Relaxed point defects in MgZrN2 (R-3m)

Each is one defect in a periodic cell, named by the atoms that it adds and removes. Nearby atoms may have rearranged, and its site needn't be the most stable one. Unless it was free, the lattice is the bulk crystal's, which may come from another functional.

N in place of one Zr atom (Mg15N31Zr14, charge +1), loosely relaxed in r2SCAN:
60
Lattice="4.8206 -6.494 -5.1274 3.2137 -7.4218 5.1274 -8.0343 -0.9277 -5.1274" pbc="T T T"
Zr -1.638 -8.312 -7.686
Zr -3.247 -5.525 -7.665
N -1.554 -10.285 -6.481
N 0.021 -7.425 -6.502
N -3.198 -7.454 -6.427
N -4.789 -4.702 -6.414
Mg 1.676 -6.454 -5.162
Mg -3.244 -3.538 -5.241
Mg 0.032 -9.335 -5.148
Mg -1.597 -6.606 -5.084
Mg 1.615 -12.041 -5.039
Mg -3.232 -9.194 -5.049
N -1.453 -8.454 -3.9
N 1.62 -13.958 -3.78
N 0.024 -11.188 -3.822
N 3.223 -11.151 -3.81
N 4.816 -8.356 -3.758
N 1.622 -8.348 -3.813
N -0.026 -5.554 -3.802
N 3.215 -5.545 -3.808
N -4.794 -2.831 -3.791
N -1.68 -2.849 -3.828
N -3.201 -5.964 -3.459
Zr -0.023 -7.465 -2.736
Zr 1.61 -10.218 -2.582
Zr -1.675 -10.09 -2.588
Zr 3.199 -7.435 -2.567
Zr -4.877 -4.543 -2.584
Zr -1.52 -4.513 -2.593
Zr 3.231 -13.002 -2.538
Zr 4.813 -10.218 -2.538
Zr 1.617 -4.659 -2.537
Zr -3.204 -1.853 -2.547
N -3.198 -6.496 -2.204
N -4.383 -6.583 -1.526
N -2.023 -6.583 -1.53
N 3.203 -9.302 -1.379
N -0.032 -9.221 -1.374
N 1.563 -6.5 -1.372
N -3.203 -3.711 -1.365
N -1.581 -0.888 -1.364
N 4.862 -12.064 -1.339
N 1.588 -12.048 -1.323
N -3.216 -9.479 -1.272
N -0.037 -3.794 -1.318
Mg -1.726 -8.385 -0.056
Mg 1.543 -8.347 -0.055
Mg 3.193 -11.121 0
Mg -4.709 -8.41 -0.027
Mg 3.226 -5.686 0.04
Mg -1.579 -2.782 -0.002
Mg 1.628 -2.831 -0.013
Mg 6.295 -11.061 0.097
Mg 0.114 -5.505 0.063
N 3.048 -7.529 1.234
N 4.797 -10.194 1.338
N -0.02 -7.395 1.299
N 1.646 -4.642 1.337
Zr 1.658 -6.551 2.432
Zr 3.298 -9.154 2.555

N in place of one Zr atom (Mg15N31Zr14, charge -1), loosely relaxed in r2SCAN:
60
Lattice="4.8206 -6.494 -5.1274 3.2137 -7.4218 5.1274 -8.0343 -0.9277 -5.1274" pbc="T T T"
Zr -1.612 -8.39 -7.726
Zr -3.203 -5.583 -7.627
N -1.625 -10.189 -6.483
N 0.03 -7.438 -6.477
N -4.834 -4.584 -6.483
N -3.205 -7.408 -6.441
Mg 0.048 -9.283 -5.174
Mg -3.212 -9.198 -5.081
Mg -1.68 -6.532 -5.054
Mg 1.573 -6.491 -5.104
Mg -3.261 -3.677 -5.142
Mg -4.739 -6.548 -5.036
Mg 4.659 -6.374 -5.042
N -1.482 -8.427 -3.881
N -3.227 -5.417 -3.852
N 1.577 -13.91 -3.812
N 0.005 -11.141 -3.799
N 3.225 -11.13 -3.766
N 1.637 -8.349 -3.796
N 4.842 -8.342 -3.808
N -0.023 -5.566 -3.794
N 3.178 -5.56 -3.755
N -1.621 -2.788 -3.83
N -4.828 -2.731 -3.829
Zr -1.491 -10.216 -2.75
Zr 1.659 -10.198 -2.601
Zr -0.112 -7.414 -2.565
Zr -1.686 -4.768 -2.564
Zr -3.258 -1.87 -2.556
Zr 3.247 -12.982 -2.537
Zr 4.847 -10.207 -2.521
Zr 3.15 -7.405 -2.541
Zr -4.763 -4.766 -2.548
Zr 1.587 -4.615 -2.508
N -3.223 -8.148 -2.01
N 1.604 -12.06 -1.358
N 3.191 -9.286 -1.361
N 4.786 -12.059 -1.313
N -0.06 -9.268 -1.347
N -3.213 -9.076 -1.282
N 1.626 -6.484 -1.328
N -3.215 -3.73 -1.332
N 0.035 -3.65 -1.324
N -1.552 -0.945 -1.342
N -4.969 -6.443 -1.234
N -1.464 -6.43 -1.234
Mg 3.178 -11.186 -0.023
Mg 6.369 -11.147 -0.009
Mg 1.562 -8.338 -0.038
Mg -3.215 -5.662 -0.042
Mg 0.036 -5.55 0.026
Mg -1.546 -2.773 -0.019
Mg -1.472 -8.22 0.073
Mg 1.626 -2.91 0.067
N 4.811 -10.172 1.334
N 3.092 -7.51 1.251
N 1.617 -4.659 1.343
N -0.003 -7.424 1.365
Zr 3.081 -9.327 2.379
Zr 1.717 -6.529 2.564

N in place of one Zr atom (Mg15N31Zr14, charge -3, atomic moments summing to 1.4 μB), loosely relaxed in r2SCAN:
60
Lattice="4.8206 -6.494 -5.1274 3.2137 -7.4218 5.1274 -8.0343 -0.9277 -5.1274" pbc="T T T"
Zr -1.608 -8.381 -7.722
Zr -3.219 -5.549 -7.675
N -1.599 -10.227 -6.468
N 0.018 -7.447 -6.476
N -4.827 -4.682 -6.481
N -3.189 -7.46 -6.45
Mg -3.232 -3.623 -5.182
Mg 0.039 -9.302 -5.112
Mg -3.213 -9.195 -5.05
Mg -1.544 -6.61 -5.144
Mg 1.613 -6.522 -5.123
Mg -6.4 -3.758 -5.119
N -3.226 -5.453 -4.18
N -1.452 -8.444 -3.869
N 1.594 -13.95 -3.811
N 0.026 -11.172 -3.769
N 3.245 -11.146 -3.757
N 1.658 -8.378 -3.811
N 4.83 -8.386 -3.765
N -0.048 -5.583 -3.779
N 3.175 -5.586 -3.757
N -4.82 -2.812 -3.77
N -1.637 -2.828 -3.788
N -3.196 -6.18 -3.113
Zr 3.268 -13.016 -2.56
Zr 1.591 -10.227 -2.612
Zr -1.678 -10.104 -2.574
Zr 3.178 -7.441 -2.576
Zr -3.197 -1.892 -2.607
Zr 4.791 -10.228 -2.508
Zr -0.134 -7.414 -2.535
Zr 1.632 -4.648 -2.531
Zr -4.851 -4.717 -2.44
Zr -1.553 -4.675 -2.433
N 1.601 -12.07 -1.371
N 4.761 -12.073 -1.307
N -3.21 -9.45 -1.268
N -0.006 -9.284 -1.333
N 3.204 -9.302 -1.346
N 1.653 -6.508 -1.341
N -3.205 -3.755 -1.32
N 0.004 -3.759 -1.312
N -1.586 -0.959 -1.316
N -5.033 -6.437 -1.185
N -1.39 -6.442 -1.183
Mg -4.757 -8.331 -0.064
Mg -1.677 -8.319 -0.065
Mg -3.213 -5.707 -0.065
Mg 3.155 -11.154 0.027
Mg 6.369 -11.14 0.045
Mg 1.582 -8.376 -0.001
Mg 3.177 -5.692 -0.008
Mg 0.066 -5.601 0.049
Mg -1.563 -2.789 0.013
N 4.809 -10.207 1.331
N 3.066 -7.521 1.27
N -0.02 -7.461 1.374
N 1.65 -4.672 1.362
Zr 3.275 -9.192 2.562
Zr 1.737 -6.527 2.596

N in place of one Zr atom (Mg15N31Zr14, charge -5), loosely relaxed in r2SCAN:
60
Lattice="4.8206 -6.494 -5.1274 3.2137 -7.4218 5.1274 -8.0343 -0.9277 -5.1274" pbc="T T T"
Zr -1.607 -8.397 -7.688
Zr -3.252 -5.546 -7.699
N -1.647 -10.208 -6.5
N -3.226 -7.431 -6.457
N 0.013 -7.433 -6.506
N -4.839 -4.663 -6.525
Mg 0.024 -9.338 -5.18
Mg -3.252 -3.662 -5.177
Mg -3.234 -9.206 -5.07
Mg -4.766 -6.541 -5.089
Mg 1.581 -6.516 -5.135
Mg -1.747 -6.549 -5.038
N -1.459 -8.538 -3.987
N -3.321 -5.342 -4.014
N 1.571 -13.94 -3.821
N 0.02 -11.182 -3.812
N 3.219 -11.116 -3.762
N 1.627 -8.37 -3.835
N 4.809 -8.372 -3.775
N -0.008 -5.565 -3.817
N 3.181 -5.585 -3.791
N -1.648 -2.788 -3.829
N -4.85 -2.748 -3.799
Zr 3.238 -13.005 -2.565
Zr 1.583 -10.217 -2.629
Zr -1.695 -10.101 -2.613
Zr -0.204 -7.413 -2.579
Zr 3.145 -7.421 -2.58
Zr -4.734 -4.786 -2.623
Zr -1.666 -4.764 -2.553
Zr -3.2 -1.883 -2.636
Zr 4.817 -10.208 -2.523
Zr 1.567 -4.644 -2.535
N -2.161 -6.729 -2.159
N 1.589 -12.051 -1.392
N -0.044 -9.269 -1.357
N 3.173 -9.282 -1.36
N 4.754 -12.063 -1.32
N -3.231 -9.463 -1.275
N 1.643 -6.487 -1.345
N -5.008 -6.433 -1.259
N -3.221 -3.758 -1.339
N 0.022 -3.717 -1.331
N -1.602 -0.947 -1.329
N -1.368 -6.408 -0.97
Mg -4.768 -8.334 -0.072
Mg -3.264 -5.676 -0.064
Mg 3.149 -11.132 0.009
Mg 6.378 -11.131 -0.012
Mg -1.7 -8.363 -0.035
Mg 1.565 -8.352 -0.022
Mg 0.103 -5.521 0.039
Mg -1.582 -2.806 -0.026
Mg 1.611 -2.813 -0.014
N 4.783 -10.202 1.299
N 3.06 -7.504 1.26
N 1.599 -4.659 1.322
N -0.019 -7.446 1.369
Zr 3.253 -9.214 2.561
Zr 1.729 -6.523 2.563

N in place of one Zr atom (Mg15N31Zr14, charge -2, atomic moments summing to 0.7 μB), loosely relaxed in r2SCAN:
60
Lattice="4.8206 -6.494 -5.1274 3.2137 -7.4218 5.1274 -8.0343 -0.9277 -5.1274" pbc="T T T"
Zr -1.61 -8.374 -7.732
Zr -3.198 -5.55 -7.651
N -1.594 -10.228 -6.466
N 0.024 -7.443 -6.482
N -3.191 -7.451 -6.427
N -4.813 -4.707 -6.43
Mg -1.504 -6.617 -5.17
Mg -3.24 -3.617 -5.169
Mg 0.056 -9.301 -5.12
Mg 3.251 -9.25 -5.098
Mg -3.212 -9.19 -5.057
Mg 1.624 -6.518 -5.134
Mg -6.384 -3.759 -5.105
N -3.167 -5.495 -4.05
N -1.436 -8.451 -3.889
N 1.591 -13.948 -3.817
N 0.027 -11.174 -3.765
N 3.244 -11.142 -3.765
N 1.652 -8.372 -3.812
N 4.825 -8.379 -3.764
N -0.047 -5.575 -3.772
N 3.178 -5.579 -3.751
N -4.821 -2.808 -3.769
N -1.642 -2.841 -3.792
N -3.273 -6.398 -3.24
Zr 3.263 -13.012 -2.569
Zr 1.589 -10.23 -2.601
Zr -1.649 -10.1 -2.582
Zr 3.186 -7.453 -2.571
Zr -0.122 -7.419 -2.568
Zr -3.204 -1.886 -2.618
Zr 4.791 -10.229 -2.514
Zr 1.654 -4.647 -2.546
Zr -4.876 -4.7 -2.413
Zr -1.48 -4.605 -2.373
N 1.598 -12.068 -1.34
N 4.767 -12.073 -1.31
N -3.201 -9.446 -1.271
N -0.011 -9.279 -1.336
N 3.206 -9.305 -1.344
N 1.617 -6.514 -1.348
N -1.476 -6.42 -1.253
N -3.201 -3.763 -1.329
N 0.02 -3.729 -1.287
N -1.588 -0.947 -1.324
N -5.018 -6.434 -1.179
Mg -4.758 -8.329 -0.056
Mg -1.692 -8.319 -0.082
Mg -3.222 -5.683 -0.051
Mg 3.157 -11.153 0.035
Mg 1.565 -8.378 -0.013
Mg 3.101 -5.721 -0.039
Mg 0.048 -5.602 0.047
Mg 6.371 -11.137 0.055
N 4.818 -10.203 1.345
N 3.061 -7.507 1.26
N -0.028 -7.448 1.341
N 1.661 -4.675 1.356
Zr 3.294 -9.169 2.574
Zr 1.722 -6.506 2.602

N in place of one Zr atom (Mg15N31Zr14, charge -4, atomic moments summing to 0.7 μB), loosely relaxed in r2SCAN:
60
Lattice="4.8206 -6.494 -5.1274 3.2137 -7.4218 5.1274 -8.0343 -0.9277 -5.1274" pbc="T T T"
Zr -1.593 -8.41 -7.691
Zr -3.211 -5.558 -7.677
N -1.615 -10.221 -6.46
N 0.008 -7.441 -6.465
N -4.834 -4.677 -6.494
N -3.203 -7.459 -6.437
Mg -3.241 -3.606 -5.184
Mg 0.026 -9.325 -5.136
Mg -3.22 -9.209 -5.053
Mg -1.64 -6.58 -5.086
Mg 1.593 -6.526 -5.119
N -3.329 -5.385 -4.197
N -1.452 -8.468 -3.871
N 1.588 -13.947 -3.82
N 0.027 -11.178 -3.778
N 3.248 -11.142 -3.752
N 1.657 -8.378 -3.816
N 4.837 -8.391 -3.767
N -0.049 -5.585 -3.782
N 3.174 -5.592 -3.759
N -4.82 -2.766 -3.787
N -1.634 -2.821 -3.794
N -3.102 -6.107 -3.083
Zr 3.255 -13.014 -2.555
Zr 1.609 -10.23 -2.623
Zr -1.676 -10.118 -2.579
Zr 3.181 -7.447 -2.575
Zr -4.737 -4.768 -2.562
Zr -3.199 -1.883 -2.606
Zr 4.834 -10.221 -2.501
Zr -0.152 -7.422 -2.532
Zr 1.624 -4.651 -2.527
Zr -1.561 -4.687 -2.426
N 1.599 -12.061 -1.374
N 4.758 -12.075 -1.297
N -3.208 -9.456 -1.268
N -0.012 -9.285 -1.341
N 3.204 -9.304 -1.341
N 1.649 -6.514 -1.34
N 0.015 -3.754 -1.296
N -3.198 -3.731 -1.321
N -1.581 -0.965 -1.314
N -5.028 -6.472 -1.184
N -1.365 -6.445 -1.141
Mg -4.751 -8.341 -0.06
Mg -3.225 -5.72 -0.075
Mg 3.153 -11.155 0.026
Mg 6.39 -11.131 0.022
Mg 1.581 -8.376 -0.009
Mg -1.674 -8.326 -0.048
Mg 3.179 -5.689 -0.014
Mg -1.562 -2.792 0.014
Mg 1.631 -2.829 0.012
Mg 0.074 -5.596 0.066
N 4.805 -10.211 1.329
N 3.065 -7.524 1.269
N -0.021 -7.459 1.376
N 1.637 -4.693 1.353
Zr 3.275 -9.196 2.561
Zr 1.733 -6.518 2.617

Mg in place of one N atom (Mg16N29Zr15, charge +3), loosely relaxed in r2SCAN:
60
Lattice="4.8206 -6.494 -5.1274 3.2137 -7.4218 5.1274 -8.0343 -0.9277 -5.1274" pbc="T T T"
Zr -1.533 -8.385 -7.76
Zr -3.209 -5.496 -7.759
N -1.6 -10.22 -6.484
N 0.027 -7.421 -6.49
N -4.822 -4.628 -6.479
Mg 1.695 -6.501 -5.16
Mg -1.135 -6.277 -5.181
Mg 1.608 -12.008 -5.118
Mg -0.033 -9.249 -5.139
Mg 4.806 -6.513 -5.082
Mg -3.216 -3.76 -5.138
Mg -3.229 -7.399 -5.028
N -1.647 -8.327 -3.865
N 1.588 -13.93 -3.765
N -0.011 -11.152 -3.779
N 3.194 -11.128 -3.812
N 1.622 -8.335 -3.787
N 4.817 -8.318 -3.769
N -3.234 -5.613 -3.84
N 3.243 -5.584 -3.776
N 0.046 -5.538 -3.778
N -4.84 -2.78 -3.784
N -1.6 -2.785 -3.796
Zr 3.232 -12.991 -2.638
Zr 4.819 -10.212 -2.618
Zr 3.148 -7.455 -2.626
Zr -1.608 -4.622 -2.577
Zr 1.603 -4.636 -2.616
Zr -3.189 -1.858 -2.575
Zr -1.611 -10.2 -2.542
Zr 1.607 -10.21 -2.543
Zr -0.018 -7.419 -2.544
Zr -4.812 -4.643 -2.542
Zr -3.234 -7.419 -2.359
N 1.626 -12.062 -1.355
N 4.834 -12.071 -1.36
N -0.014 -9.27 -1.366
N 3.209 -9.286 -1.352
N 1.596 -6.496 -1.359
N -3.214 -3.723 -1.36
N -0.01 -3.706 -1.357
N -1.594 -0.928 -1.36
N -3.21 -9.287 -1.32
N -4.826 -6.486 -1.318
N -1.599 -6.494 -1.327
Mg 6.458 -11.202 -0.023
Mg 3.213 -11.132 -0.019
Mg 4.856 -8.846 -0.037
Mg -1.56 -8.37 0.007
Mg 1.639 -8.326 -0.011
Mg -0.084 -5.554 -0.023
Mg 2.753 -5.297 -0.043
Mg -1.621 -2.798 -0.024
Mg 1.55 -2.72 -0.018
N 4.823 -10.26 1.348
N 0.015 -7.422 1.318
N 3.268 -7.39 1.286
N 1.543 -4.603 1.347
Zr 3.202 -9.281 2.561
Zr 1.588 -6.497 2.553

Mg in place of one N atom (Mg16N29Zr15, charge +5), loosely relaxed in r2SCAN:
60
Lattice="4.8206 -6.494 -5.1274 3.2137 -7.4218 5.1274 -8.0343 -0.9277 -5.1274" pbc="T T T"
Zr -1.479 -8.419 -7.825
Zr -3.21 -5.431 -7.828
N -1.612 -10.188 -6.495
N -0.004 -7.43 -6.506
N -4.793 -4.657 -6.491
Mg -0.043 -9.244 -5.175
Mg 1.695 -6.488 -5.176
Mg -1.079 -6.248 -5.188
Mg 1.618 -11.972 -5.116
Mg 4.79 -6.526 -5.066
Mg -3.214 -3.77 -5.145
Mg -3.182 -7.379 -4.83
N -1.646 -8.32 -3.863
N 1.58 -13.935 -3.768
N -0.011 -11.147 -3.8
N 3.183 -11.119 -3.81
N 1.614 -8.343 -3.8
N 4.807 -8.308 -3.764
N -3.24 -5.611 -3.843
N 3.253 -5.596 -3.772
N 0.058 -5.539 -3.766
N -4.845 -2.788 -3.812
N -1.601 -2.792 -3.792
Zr 3.223 -12.983 -2.665
Zr 3.087 -7.494 -2.687
Zr 4.806 -10.205 -2.621
Zr -1.602 -4.625 -2.578
Zr 1.613 -4.647 -2.606
Zr -3.157 -1.855 -2.573
Zr -1.623 -10.19 -2.534
Zr 1.614 -10.211 -2.511
Zr -0.036 -7.411 -2.535
Zr -4.814 -4.664 -2.539
Zr -3.243 -7.419 -2.256
N 1.606 -12.084 -1.36
N 4.833 -12.073 -1.363
N -0.021 -9.272 -1.374
N 3.202 -9.269 -1.354
N 1.618 -6.506 -1.37
N -3.216 -3.726 -1.372
N -0.007 -3.7 -1.359
N -1.592 -0.923 -1.379
N -3.208 -9.295 -1.314
N -4.835 -6.48 -1.308
N -1.597 -6.495 -1.311
Mg 6.439 -11.199 -0.032
Mg 3.224 -11.137 -0.006
Mg 4.834 -8.865 -0.022
Mg -1.526 -8.379 0.015
Mg 1.643 -8.316 -0.01
Mg -0.087 -5.543 -0.018
Mg 2.732 -5.311 -0.019
Mg -1.624 -2.815 -0.037
Mg 1.541 -2.738 -0.02
N 3.294 -7.375 1.23
N 0.018 -7.42 1.321
N 4.827 -10.269 1.357
N 1.529 -4.594 1.354
Zr 3.214 -9.299 2.566
Zr 1.567 -6.481 2.556

Mg in place of one N atom (Mg16N29Zr15, charge +4, atomic moments summing to 0.4 μB), loosely relaxed in r2SCAN:
60
Lattice="4.8206 -6.494 -5.1274 3.2137 -7.4218 5.1274 -8.0343 -0.9277 -5.1274" pbc="T T T"
Zr -1.497 -8.406 -7.801
Zr -3.207 -5.455 -7.804
N -1.609 -10.2 -6.489
N 0.009 -7.425 -6.498
N -4.805 -4.647 -6.486
Mg -0.038 -9.247 -5.158
Mg 1.695 -6.492 -5.167
Mg -1.102 -6.261 -5.183
Mg 1.614 -11.984 -5.117
Mg 4.795 -6.521 -5.073
Mg -3.217 -3.765 -5.142
Mg -3.206 -7.387 -4.906
N -1.649 -8.321 -3.87
N 1.584 -13.934 -3.768
N -0.008 -11.147 -3.789
N 3.189 -11.124 -3.813
N 1.619 -8.342 -3.793
N 4.814 -8.313 -3.768
N -3.239 -5.612 -3.843
N 3.25 -5.592 -3.773
N 0.052 -5.54 -3.77
N -4.842 -2.783 -3.801
N -1.603 -2.787 -3.795
Zr 3.226 -12.986 -2.653
Zr 3.109 -7.482 -2.668
Zr 4.811 -10.21 -2.619
Zr -1.605 -4.621 -2.581
Zr 1.607 -4.641 -2.612
Zr -3.173 -1.856 -2.57
Zr -1.616 -10.195 -2.539
Zr 1.615 -10.212 -2.524
Zr -0.028 -7.417 -2.542
Zr -4.812 -4.652 -2.541
Zr -3.241 -7.422 -2.297
N 1.614 -12.075 -1.356
N 4.833 -12.071 -1.36
N -0.015 -9.271 -1.371
N 3.208 -9.274 -1.351
N 1.612 -6.502 -1.366
N -3.215 -3.724 -1.366
N -0.008 -3.704 -1.36
N -1.595 -0.925 -1.367
N -3.209 -9.293 -1.316
N -4.832 -6.48 -1.311
N -1.597 -6.494 -1.322
Mg 6.446 -11.198 -0.026
Mg 3.22 -11.135 -0.01
Mg 4.842 -8.855 -0.024
Mg -1.537 -8.377 0.009
Mg 1.64 -8.319 -0.01
Mg -0.086 -5.548 -0.023
Mg 2.738 -5.306 -0.028
Mg -1.619 -2.809 -0.03
Mg 1.546 -2.733 -0.022
N 0.015 -7.42 1.318
N 3.281 -7.38 1.259
N 4.826 -10.263 1.355
N 1.536 -4.598 1.353
Zr 3.205 -9.289 2.559
Zr 1.578 -6.492 2.553

Mg in place of one Zr atom (Mg16N30Zr14, charge -2), loosely relaxed in r2SCAN:
60
Lattice="4.8206 -6.494 -5.1274 3.2137 -7.4218 5.1274 -8.0343 -0.9277 -5.1274" pbc="T T T"
Zr -1.601 -8.357 -7.695
Zr -3.217 -5.56 -7.695
N -1.61 -10.2 -6.474
N -3.205 -7.421 -6.461
N 0.007 -7.423 -6.474
N -4.811 -4.648 -6.472
Mg -1.6 -12.06 -5.134
Mg -0.002 -9.278 -5.129
Mg -3.217 -9.238 -5.099
Mg -4.786 -6.512 -5.1
Mg -1.64 -6.515 -5.098
Mg 1.61 -6.495 -5.132
Mg -6.417 -3.706 -5.139
Mg -3.22 -3.717 -5.123
N 1.604 -13.917 -3.801
N 0.007 -11.139 -3.789
N 3.221 -11.136 -3.792
N -1.568 -8.369 -3.816
N 1.626 -8.352 -3.799
N 4.827 -8.354 -3.787
N -0.001 -5.564 -3.796
N 3.21 -5.565 -3.791
N -3.214 -5.523 -3.814
N -4.826 -2.773 -3.79
N -1.614 -2.778 -3.797
Zr 3.23 -12.991 -2.562
Zr 1.605 -10.208 -2.585
Zr 4.826 -10.206 -2.551
Zr -1.645 -10.148 -2.568
Mg -3.212 -7.422 -2.568
Zr -0.071 -7.416 -2.566
Zr 3.206 -7.417 -2.573
Zr -4.78 -4.695 -2.568
Zr -1.632 -4.682 -2.572
Zr -3.206 -1.859 -2.595
Zr 1.605 -4.633 -2.542
N 1.603 -12.058 -1.349
N 4.807 -12.059 -1.335
N -3.209 -9.321 -1.321
N 0.004 -9.278 -1.346
N 3.21 -9.274 -1.346
N -4.857 -6.476 -1.322
N -1.564 -6.475 -1.322
N 1.623 -6.495 -1.348
N -3.206 -3.713 -1.339
N 0.013 -3.715 -1.34
N -1.601 -0.932 -1.34
Mg 3.201 -11.127 0.004
Mg -4.783 -8.331 -0.037
Mg -1.639 -8.333 -0.036
Mg 1.61 -8.342 0.001
Mg -3.205 -5.607 -0.039
Mg 0 -5.575 -0.011
Mg -1.59 -2.79 -0.015
N 4.816 -10.203 1.329
N -0.014 -7.421 1.337
N 3.174 -7.44 1.312
N 1.606 -4.639 1.337
Zr 3.244 -9.235 2.561
Zr 1.682 -6.502 2.556

Zr in place of one N atom (Mg15N29Zr16, charge +1), loosely relaxed in r2SCAN:
60
Lattice="4.8206 -6.494 -5.1274 3.2137 -7.4218 5.1274 -8.0343 -0.9277 -5.1274" pbc="T T T"
Zr -1.576 -8.363 -7.692
Zr -3.198 -5.55 -7.656
N -1.569 -10.315 -6.489
N 0.139 -7.399 -6.48
N -4.915 -4.545 -6.473
Mg -1.034 -6.237 -5.299
Mg 1.744 -6.524 -5.155
Mg -1.539 -12.156 -5.143
Mg 1.581 -11.987 -5.085
Mg 0.004 -9.263 -5.147
Mg -3.209 -3.725 -5.147
Mg 4.78 -6.531 -5.032
Zr -3.253 -7.356 -4.877
N -1.666 -8.317 -3.899
N -3.227 -5.57 -3.858
N 1.579 -13.941 -3.754
N -0.008 -11.15 -3.788
N 3.201 -11.134 -3.847
N 1.612 -8.335 -3.803
N 4.815 -8.326 -3.766
N 3.243 -5.595 -3.773
N 0.045 -5.539 -3.801
N -4.808 -2.792 -3.782
N -1.579 -2.802 -3.806
Zr 3.25 -12.982 -2.655
Zr 1.597 -4.628 -2.652
Zr -1.575 -10.234 -2.586
Zr 1.596 -10.197 -2.579
Zr 4.805 -10.227 -2.641
Zr 0.03 -7.434 -2.6
Zr -4.827 -4.611 -2.567
Zr -1.603 -4.611 -2.578
Zr -3.22 -1.861 -2.594
Zr 3.184 -7.44 -2.525
Zr -3.21 -7.449 -2.169
N 4.849 -12.082 -1.37
N 1.684 -12.013 -1.354
N -0.013 -9.268 -1.359
N 1.477 -6.466 -1.35
N -3.208 -3.722 -1.357
N -0.024 -3.692 -1.368
N -1.555 -0.915 -1.355
N 3.203 -9.358 -1.34
N -3.216 -9.285 -1.27
N -4.83 -6.501 -1.294
N -1.62 -6.477 -1.298
Mg 4.874 -8.922 -0.157
Mg 2.629 -5.237 -0.177
Mg -0.111 -5.57 -0.055
Mg 3.202 -11.116 -0.047
Mg -1.534 -8.41 0.035
Mg 1.593 -8.345 -0.026
Mg -1.618 -2.775 -0.012
Mg 1.549 -2.681 -0.025
N 4.822 -10.257 1.317
N 0.006 -7.435 1.296
N 3.224 -7.385 1.266
N 1.534 -4.61 1.328
Zr 3.182 -9.294 2.549
Zr 1.597 -6.502 2.555

Zr in place of one N atom (Mg15N29Zr16, charge +3, atomic moments summing to 1.1 μB), loosely relaxed in r2SCAN:
60
Lattice="4.8206 -6.494 -5.1274 3.2137 -7.4218 5.1274 -8.0343 -0.9277 -5.1274" pbc="T T T"
Zr -1.559 -8.369 -7.72
Zr -3.193 -5.531 -7.712
N -1.577 -10.282 -6.496
N 0.093 -7.412 -6.495
N -4.876 -4.576 -6.483
Mg -1.023 -6.222 -5.283
Mg -0.002 -9.263 -5.159
Mg 1.732 -6.522 -5.16
Mg -3.211 -3.732 -5.153
Mg -1.546 -12.151 -5.146
Mg 1.587 -11.962 -5.089
Mg 4.772 -6.535 -5.041
Zr -3.235 -7.384 -4.862
N -1.664 -8.321 -3.891
N 1.584 -13.933 -3.761
N -0.017 -11.137 -3.781
N 3.193 -11.126 -3.839
N 1.603 -8.332 -3.792
N 4.811 -8.319 -3.765
N -3.228 -5.588 -3.845
N 3.242 -5.59 -3.775
N 0.046 -5.537 -3.788
N -4.82 -2.788 -3.781
N -1.583 -2.795 -3.796
Zr 3.243 -12.982 -2.675
Zr 4.802 -10.227 -2.652
Zr 1.603 -4.637 -2.663
Zr -1.59 -10.234 -2.564
Zr 1.597 -10.196 -2.56
Zr 3.177 -7.455 -2.57
Zr 0.024 -7.423 -2.576
Zr -4.834 -4.617 -2.561
Zr -1.599 -4.613 -2.574
Zr -3.203 -1.861 -2.58
Zr -3.219 -7.428 -2.154
N 4.842 -12.079 -1.378
N 1.663 -12.035 -1.361
N -0.015 -9.269 -1.364
N 1.517 -6.48 -1.364
N -3.21 -3.723 -1.363
N -0.019 -3.695 -1.371
N -1.572 -0.92 -1.363
N -3.216 -9.292 -1.285
N 3.203 -9.33 -1.347
N -4.837 -6.493 -1.29
N -1.606 -6.482 -1.299
Mg 2.632 -5.241 -0.156
Mg 4.872 -8.954 -0.138
Mg 3.195 -11.116 -0.037
Mg -1.52 -8.41 0.035
Mg 1.605 -8.341 -0.024
Mg -0.106 -5.564 -0.047
Mg -1.624 -2.784 -0.019
Mg 1.551 -2.69 -0.019
N 4.824 -10.261 1.335
N 0.021 -7.428 1.305
N 3.245 -7.38 1.271
N 1.536 -4.602 1.335
Zr 3.194 -9.301 2.562
Zr 1.58 -6.493 2.559

Zr in place of one N atom (Mg15N29Zr16, charge +5), loosely relaxed in r2SCAN:
60
Lattice="4.8206 -6.494 -5.1274 3.2137 -7.4218 5.1274 -8.0343 -0.9277 -5.1274" pbc="T T T"
Zr -1.539 -8.382 -7.819
Zr -3.202 -5.515 -7.813
N -1.62 -10.213 -6.51
N 0.019 -7.446 -6.546
N -4.819 -4.653 -6.498
Mg -0.896 -6.168 -5.327
Mg -0.021 -9.258 -5.189
Mg 1.757 -6.526 -5.18
Mg -3.22 -3.747 -5.177
Mg 1.584 -11.942 -5.126
Mg 4.764 -6.548 -5.08
Zr -3.11 -7.325 -4.861
N 3.178 -11.125 -3.851
N -1.642 -8.325 -3.877
N 1.588 -13.936 -3.825
N -0.032 -11.144 -3.805
N 1.598 -8.339 -3.809
N 4.795 -8.331 -3.802
N -3.236 -5.583 -3.82
N 3.234 -5.601 -3.809
N 0.053 -5.533 -3.779
N -4.836 -2.803 -3.814
N -1.583 -2.787 -3.812
Zr 3.228 -12.984 -2.755
Zr 4.791 -10.208 -2.667
Zr 1.618 -4.659 -2.664
Zr -1.607 -10.241 -2.559
Zr 1.589 -10.2 -2.568
Zr 3.15 -7.472 -2.646
Zr 0 -7.421 -2.573
Zr -4.847 -4.625 -2.559
Zr -1.606 -4.625 -2.593
Zr -3.179 -1.87 -2.592
Zr -3.235 -7.423 -2.157
N 1.614 -12.093 -1.387
N 4.825 -12.094 -1.4
N -0.019 -9.283 -1.385
N 3.189 -9.306 -1.377
N 1.557 -6.505 -1.397
N -3.22 -3.72 -1.386
N -0.017 -3.694 -1.39
N -1.583 -0.924 -1.398
N -3.218 -9.31 -1.318
N -4.855 -6.483 -1.313
N -1.6 -6.484 -1.323
Mg 4.796 -8.93 -0.108
Mg 1.6 -8.348 -0.054
Mg -0.102 -5.552 -0.062
Mg 2.635 -5.322 -0.11
Mg 6.451 -11.195 -0.037
Mg 3.193 -11.103 -0.038
Mg -1.508 -8.42 0
Mg -1.633 -2.803 -0.042
Mg 1.555 -2.735 -0.032
N 3.358 -7.313 1.143
N 4.821 -10.263 1.336
N 0.035 -7.425 1.287
N 1.53 -4.602 1.334
Zr 3.205 -9.335 2.575
Zr 1.544 -6.475 2.562
